Relaxed structures: Fm-3m PbSe(100) on Fm-3m LaN(100)

4 cells of PbSe(100) on 5 of LaN(100), with [01-1] along [01-3]; the film is strained by −3.8% and −3.8% in the plane and +1.0% along its normal. The learned potential PET-MAD placed the film on the substrate, for up to three pairs of terminations. DFT then relaxed up to 6 Å on each side of the interface, with the rest of the substrate held and the rest of the film rigid, and the same atoms of each slab alone.

The interface (45 La, 45 N, 32 Pb and 32 Se atoms), relaxed in r2SCAN+rVV10:
154
Lattice="3.7406 7.4812 0 -7.4812 3.7406 0 0 0 60.48" pbc="T T F"
La -7.479 3.743 7.446
La -3.738 3.743 7.446
La 0.002 3.743 7.446
La -3.738 7.483 7.446
La 0.002 7.484 7.446
N -1.877 1.858 7.539
N -5.617 5.598 7.539
N -1.877 5.598 7.539
N 1.864 5.598 7.539
N -1.877 9.339 7.539
N -0.004 0.003 9.891
N -3.744 3.743 9.891
N -0.004 3.743 9.891
N -3.744 7.484 9.891
N -0.004 7.484 9.891
La -1.868 1.871 9.973
La -5.608 5.611 9.973
La -1.868 5.611 9.973
La 1.873 5.611 9.973
La -1.868 9.352 9.973
La 0 0 12.567
N -1.87 1.87 12.567
La -3.741 3.741 12.567
La 0 3.741 12.567
N -5.611 5.611 12.567
N -1.87 5.611 12.567
N 1.87 5.611 12.567
La -3.741 7.481 12.567
La 0 7.481 12.567
N -1.87 9.351 12.567
N 0 0 15.212
La -1.87 1.87 15.212
N -3.741 3.741 15.212
N 0 3.741 15.212
La -5.611 5.611 15.212
La -1.87 5.611 15.212
La 1.87 5.611 15.212
N -3.741 7.481 15.212
N 0 7.481 15.212
La -1.87 9.351 15.212
La 0 0 17.857
N -1.87 1.87 17.857
La -3.741 3.741 17.857
La 0 3.741 17.857
N -5.611 5.611 17.857
N -1.87 5.611 17.857
N 1.87 5.611 17.857
La -3.741 7.481 17.857
La 0 7.481 17.857
N -1.87 9.351 17.857
N 0 0 20.502
La -1.87 1.87 20.502
N -3.741 3.741 20.502
N 0 3.741 20.502
La -5.611 5.611 20.502
La -1.87 5.611 20.502
La 1.87 5.611 20.502
N -3.741 7.481 20.502
N 0 7.481 20.502
La -1.87 9.351 20.502
La 0 0 23.147
N -1.87 1.87 23.147
La -3.741 3.741 23.147
La 0 3.741 23.147
N -5.611 5.611 23.147
N -1.87 5.611 23.147
N 1.87 5.611 23.147
La -3.741 7.481 23.147
La 0 7.481 23.147
N -1.87 9.351 23.147
La -1.85 1.861 25.789
La -5.588 5.611 25.793
La -1.856 9.345 25.779
N -3.72 3.792 25.886
N -0.034 3.773 25.852
La -1.835 5.609 25.856
La 1.849 5.611 25.854
N 0.035 7.439 25.85
N -3.741 7.487 25.946
N -3.757 11.153 25.889
N -5.863 5.562 28.132
N -1.808 9.399 28.142
N -2.008 1.936 28.161
La -0.038 3.602 28.422
La -7.357 3.689 28.394
La -3.738 3.739 28.384
N 1.785 5.507 28.409
N -1.962 5.75 28.385
La -3.708 7.518 28.381
La 0.074 7.585 28.434
Pb 1.782 4.963 31.007
Pb -1.981 6.293 31.064
Se -4.748 5.607 31.424
Se -2.976 9.374 31.447
Se -1.059 3.726 31.531
Se 0.81 7.507 31.57
Pb -0.093 0.969 31.739
Pb -3.905 2.8 31.741
Pb -4.747 5.691 34.479
Pb -2.984 9.3 34.508
Se -0.106 0.956 34.558
Se -3.884 2.813 34.565
Pb -1.036 3.809 34.591
Se 1.732 4.686 34.577
Se -1.98 6.562 34.556
Pb 0.792 7.437 34.611
Pb -0.13 0.943 37.657
Pb -3.871 2.813 37.657
Se -1.065 3.748 37.657
Pb 1.74 4.684 37.657
Se -4.806 5.619 37.657
Pb -2 6.554 37.657
Se 0.805 7.489 37.657
Se -2.936 9.359 37.657
Se -0.13 0.943 40.761
Se -3.871 2.813 40.761
Pb -1.065 3.748 40.761
Se 1.74 4.684 40.761
Pb -4.806 5.619 40.761
Se -2 6.554 40.761
Pb 0.805 7.489 40.761
Pb -2.936 9.359 40.761
Pb -0.13 0.943 43.865
Pb -3.871 2.813 43.865
Se -1.065 3.748 43.865
Pb 1.74 4.684 43.865
Se -4.806 5.619 43.865
Pb -2 6.554 43.865
Se 0.805 7.489 43.865
Se -2.936 9.359 43.865
Se -0.13 0.943 46.968
Se -3.871 2.813 46.968
Pb -1.065 3.748 46.968
Se 1.74 4.684 46.968
Pb -4.806 5.619 46.968
Se -2 6.554 46.968
Pb 0.805 7.489 46.968
Pb -2.936 9.359 46.968
Pb -0.133 0.948 50.169
Pb -3.873 2.818 50.169
Se -1.065 3.751 50.179
Pb 1.738 4.688 50.169
Se -4.805 5.622 50.179
Pb -2.003 6.559 50.169
Se 0.806 7.492 50.179
Se -2.935 9.362 50.179
Se -0.12 0.928 53.101
Se -3.861 2.798 53.101
Pb -1.063 3.737 53.109
Se 1.75 4.669 53.101
Pb -4.803 5.608 53.109
Se -1.991 6.539 53.101
Pb 0.807 7.478 53.109
Pb -2.933 9.348 53.109

The strained slab of Fm-3m PbSe(100) alone (32 Pb and 32 Se atoms), relaxed in r2SCAN+rVV10:
64
Lattice="3.7406 7.4812 0 -7.4812 3.7406 0 0 0 35.84" pbc="T T F"
Pb -0.144 0.94 7.121
Pb -3.885 2.81 7.121
Se -1.072 3.743 7.133
Pb 1.726 4.681 7.121
Se -4.812 5.613 7.133
Pb -2.014 6.551 7.121
Se 0.798 7.483 7.133
Se -2.942 9.354 7.133
Se -0.136 0.933 10.058
Se -3.877 2.803 10.058
Pb -1.074 3.74 10.066
Se 1.734 4.673 10.058
Pb -4.815 5.611 10.066
Se -2.006 6.544 10.058
Pb 0.796 7.481 10.066
Pb -2.944 9.351 10.066
Pb -0.14 0.937 13.268
Pb -3.881 2.808 13.268
Se -1.075 3.743 13.268
Pb 1.73 4.678 13.268
Se -4.816 5.613 13.268
Pb -2.01 6.548 13.268
Se 0.795 7.483 13.268
Se -2.945 9.354 13.268
Se -0.14 0.937 16.371
Se -3.881 2.808 16.371
Pb -1.075 3.743 16.371
Se 1.73 4.678 16.371
Pb -4.816 5.613 16.371
Se -2.01 6.548 16.371
Pb 0.795 7.483 16.371
Pb -2.945 9.354 16.371
Pb -0.14 0.937 19.475
Pb -3.881 2.808 19.475
Se -1.075 3.743 19.475
Pb 1.73 4.678 19.475
Se -4.816 5.613 19.475
Pb -2.01 6.548 19.475
Se 0.795 7.483 19.475
Se -2.945 9.354 19.475
Se -0.14 0.937 22.579
Se -3.881 2.808 22.579
Pb -1.075 3.743 22.579
Se 1.73 4.678 22.579
Pb -4.816 5.613 22.579
Se -2.01 6.548 22.579
Pb 0.795 7.483 22.579
Pb -2.945 9.354 22.579
Pb -0.142 0.942 25.779
Pb -3.883 2.812 25.779
Se -1.075 3.745 25.789
Pb 1.728 4.683 25.779
Se -4.815 5.616 25.789
Pb -2.013 6.553 25.779
Se 0.796 7.486 25.789
Se -2.945 9.356 25.789
Se -0.13 0.922 28.712
Se -3.871 2.792 28.712
Pb -1.073 3.732 28.719
Se 1.74 4.663 28.712
Pb -4.813 5.602 28.719
Se -2.001 6.533 28.712
Pb 0.798 7.472 28.719
Pb -2.943 9.342 28.719
